Relaxed crystal structures

CaV4CoInSi (I4/mmm), relaxed in r2SCAN:
{"group": "I4/mmm", "cell": {"a": 3.876, "c": 36.228}, "sites": [["Ca", "4e", 0, 0, 0.2093], ["V", "4c", 0, 0.5, 0], ["V", "4e", 0, 0, 0.4537], ["V", "8g", 0, 0.5, 0.0936], ["Co", "4e", 0, 0, 0.1305], ["In", "4e", 0, 0, 0.344], ["Si", "4e", 0, 0, 0.0474]]}

CaV4CoInSi (Pmm2), relaxed in r2SCAN:
{"group": "Pmm2", "cell": {"a": 4.575, "b": 4.674, "c": 63.681}, "sites": [["Co", "1b", 0, 0.5, 0.002], ["Co", "2h", 0.5, 0.2511, 0.0058], ["V", "1a", 0, 0, 0.0195], ["Co", "1c", 0.5, 0, 0.0391], ["V", "2f", 0.2483, 0.5, 0.0386], ["V", "1a", 0, 0, 0.0553], ["Co", "1b", 0, 0.5, 0.0743], ["V", "2h", 0.5, 0.2519, 0.0746], ["V", "1a", 0, 0, 0.0913], ["Si", "1c", 0.5, 0, 0.1115], ["V", "2f", 0.2474, 0.5, 0.111], ["V", "1a", 0, 0, 0.1294], ["Si", "1b", 0, 0.5, 0.1484], ["V", "2h", 0.5, 0.2415, 0.1483], ["V", "1a", 0, 0, 0.1668], ["Si", "1c", 0.5, 0, 0.1856], ["V", "2f", 0.2473, 0.5, 0.1855], ["V", "1a", 0, 0, 0.2043], ["Si", "1b", 0, 0.5, 0.2227], ["V", "2h", 0.5, 0.2418, 0.2228], ["V", "1a", 0, 0, 0.2412], ["Si", "1c", 0.5, 0, 0.2601], ["V", "2f", 0.2453, 0.5, 0.26], ["V", "1a", 0, 0, 0.2789], ["Si", "1b", 0, 0.5, 0.2973], ["V", "2h", 0.5, 0.2418, 0.2974], ["V", "1a", 0, 0, 0.3158], ["Si", "1c", 0.5, 0, 0.3346], ["V", "2f", 0.2458, 0.5, 0.3346], ["V", "1a", 0, 0, 0.3535], ["Si", "1b", 0, 0.5, 0.3718], ["V", "2h", 0.5, 0.2431, 0.3719], ["V", "1a", 0, 0, 0.3903], ["Si", "1c", 0.5, 0, 0.409], ["V", "2f", 0.2463, 0.5, 0.4091], ["V", "1a", 0, 0, 0.4282], ["Si", "1b", 0, 0.5, 0.4458], ["V", "2h", 0.5, 0.2466, 0.4463], ["V", "1a", 0, 0, 0.4654], ["Co", "1c", 0.5, 0, 0.4829], ["V", "2f", 0.25, 0.5, 0.4825], ["V", "1a", 0, 0, 0.5016], ["Co", "1b", 0, 0.5, 0.5169], ["Co", "2h", 0.5, 0.2534, 0.5177], ["Co", "1a", 0, 0, 0.5348], ["Ca", "1b", 0, 0.5, 0.5593], ["In", "1c", 0.5, 0, 0.5587], ["In", "1d", 0.5, 0.5, 0.594], ["Ca", "1a", 0, 0, 0.6056], ["Ca", "1d", 0.5, 0.5, 0.6457], ["In", "1a", 0, 0, 0.658], ["In", "1b", 0, 0.5, 0.6859], ["Ca", "1c", 0.5, 0, 0.6985], ["Ca", "1b", 0, 0.5, 0.7383], ["In", "1c", 0.5, 0, 0.751], ["In", "1d", 0.5, 0.5, 0.7788], ["Ca", "1a", 0, 0, 0.7914], ["Ca", "1d", 0.5, 0.5, 0.8312], ["In", "1a", 0, 0, 0.8438], ["In", "1b", 0, 0.5, 0.8718], ["Ca", "1c", 0.5, 0, 0.884], ["Ca", "1b", 0, 0.5, 0.924], ["In", "1c", 0.5, 0, 0.9361], ["In", "1d", 0.5, 0.5, 0.9673], ["Ca", "1a", 0, 0, 0.9731]]}

CaV4CoInSi (Cmcm), relaxed in r2SCAN:
{"group": "Cmcm", "cell": {"a": 4.573, "b": 101.603, "c": 4.655}, "sites": [["Co", "4a", 0, 0, 0], ["V", "4c", 0.5, 0.0063, 0.25], ["Si", "4c", 0, 0.02, 0.25], ["V", "8g", 0.2588, 0.0194, 0.75], ["V", "4c", 0.5, 0.0308, 0.25], ["Si", "4c", 0.5, 0.0428, 0.75], ["V", "8f", 0, 0.0428, 0.0047], ["V", "4c", 0.5, 0.0547, 0.25], ["Si", "4c", 0, 0.0655, 0.25], ["V", "8g", 0.2585, 0.0661, 0.75], ["V", "4c", 0.5, 0.0795, 0.25], ["Co", "8f", 0, 0.0856, 0.0007], ["V", "4c", 0.5, 0.0919, 0.75], ["Si", "4c", 0, 0.1051, 0.75], ["V", "8g", 0.2562, 0.1051, 0.25], ["V", "4c", 0.5, 0.1176, 0.75], ["Co", "4c", 0.5, 0.1294, 0.25], ["V", "8f", 0, 0.1269, -0.0041], ["Ca", "4c", 0.5, 0.1484, 0.75], ["In", "4c", 0, 0.1526, 0.25], ["In", "4c", 0, 0.1717, 0.75], ["Ca", "4c", 0.5, 0.1797, 0.25], ["Ca", "4c", 0, 0.2046, 0.75], ["In", "4c", 0.5, 0.2122, 0.25], ["In", "4c", 0.5, 0.2296, 0.75], ["Ca", "4c", 0, 0.2375, 0.25]]}

CaV4CoInSi (Pmma), relaxed in r2SCAN:
{"group": "Pmma", "cell": {"a": 4.65, "b": 4.543, "c": 51.858}, "sites": [["Co", "2a", 0, 0, 0], ["V", "2f", 0.25, 0.5, 0.0123], ["Si", "2e", 0.25, 0, 0.0393], ["V", "4k", 0.75, 0.2589, 0.0381], ["V", "2f", 0.25, 0.5, 0.0606], ["Si", "2f", 0.75, 0.5, 0.084], ["V", "4i", 0.0056, 0, 0.0841], ["V", "2f", 0.25, 0.5, 0.1075], ["Si", "2e", 0.25, 0, 0.1288], ["V", "4k", 0.75, 0.2587, 0.1299], ["V", "2f", 0.25, 0.5, 0.1561], ["Co", "4i", 0.0006, 0, 0.168], ["V", "2f", 0.75, 0.5, 0.1807], ["Si", "2e", 0.75, 0, 0.2064], ["V", "4k", 0.25, 0.2562, 0.2064], ["V", "2f", 0.75, 0.5, 0.2304], ["Co", "2f", 0.25, 0.5, 0.2541], ["V", "4i", 0.0009, 0, 0.2493], ["In", "2f", 0.75, 0.5, 0.2838], ["Ca", "2e", 0.25, 0, 0.3062], ["Ca", "2f", 0.75, 0.5, 0.3531], ["In", "2e", 0.25, 0, 0.3686], ["In", "2e", 0.75, 0, 0.4032], ["Ca", "2f", 0.25, 0.5, 0.4184], ["Ca", "2e", 0.75, 0, 0.4674], ["In", "2f", 0.25, 0.5, 0.4829]]}

CaV4CoInSi (P4/mbm), relaxed in r2SCAN:
{"group": "P4/mbm", "cell": {"a": 10.695, "c": 4.767}, "sites": [["V", "8i", 0.0718, 0.1994, 0], ["V", "8j", 0.1923, 0.0711, 0.5], ["Si", "4e", 0, 0, 0.2463], ["Co", "4f", 0, 0.5, 0.2501], ["Ca", "4g", 0.1619, 0.6619, 0], ["In", "4h", 0.6614, 0.1614, 0.5]]}

CaV4CoInSi (C2/m), relaxed in r2SCAN:
{"group": "C2/m", "cell": {"a": 72.069, "b": 4.6, "c": 4.668, "beta": 91.83}, "sites": [["Ca", "4i", 0.0175, 0, 0.2587], ["Ca", "4i", 0.0521, 0, 0.7758], ["Ca", "4i", 0.0865, 0, 0.2928], ["V", "4i", 0.1418, 0, 0.8208], ["V", "4i", 0.173, 0, 0.8354], ["V", "4i", 0.206, 0, 0.8517], ["V", "4i", 0.2423, 0, 0.8718], ["V", "4i", 0.3105, 0, 0.4044], ["V", "4i", 0.3106, 0, 0.9075], ["V", "4i", 0.3752, 0, 0.4366], ["V", "4i", 0.3752, 0, 0.9392], ["V", "8j", 0.1573, 0.2532, 0.3283], ["V", "8j", 0.2218, 0.2474, 0.3619], ["Co", "4i", 0.1112, 0, 0.8054], ["Co", "4i", 0.2513, 0, 0.3857], ["Co", "4i", 0.3429, 0, 0.1719], ["In", "4i", 0.4126, 0, 0.2066], ["In", "4i", 0.4473, 0, 0.7239], ["In", "4i", 0.4829, 0, 0.2415], ["Si", "4i", 0.1257, 0, 0.3126], ["Si", "4i", 0.1897, 0, 0.3442], ["Si", "4i", 0.2782, 0, 0.1298]]}

CaV4CoInSi (Pmma), no spin, relaxed in r2SCAN:
{"group": "Pmma", "cell": {"a": 4.694, "b": 4.523, "c": 49.536}, "sites": [["Co", "2a", 0, 0, 0], ["V", "2f", 0.25, 0.5, 0.0127], ["Si", "2e", 0.25, 0, 0.0408], ["V", "4k", 0.75, 0.2579, 0.0396], ["V", "2f", 0.25, 0.5, 0.0632], ["Si", "2f", 0.75, 0.5, 0.0876], ["V", "4i", 0.0064, 0, 0.0877], ["V", "2f", 0.25, 0.5, 0.1121], ["Si", "2e", 0.25, 0, 0.1344], ["V", "4k", 0.75, 0.2574, 0.1357], ["V", "2f", 0.25, 0.5, 0.163], ["Co", "4i", 0.0008, 0, 0.1752], ["V", "2f", 0.75, 0.5, 0.1883], ["Si", "2e", 0.75, 0, 0.2151], ["V", "4k", 0.25, 0.2545, 0.215], ["V", "2f", 0.75, 0.5, 0.2401], ["Co", "2f", 0.25, 0.5, 0.2647], ["V", "4i", 0.0026, 0, 0.2599], ["In", "2f", 0.75, 0.5, 0.2956], ["Ca", "2e", 0.25, 0, 0.3182], ["In", "2f", 0.25, 0.5, 0.3738], ["Ca", "2e", 0.75, 0, 0.3696], ["In", "2f", 0.75, 0.5, 0.4192], ["Ca", "2e", 0.25, 0, 0.4233], ["In", "2f", 0.25, 0.5, 0.4763], ["Ca", "2e", 0.75, 0, 0.4736]]}
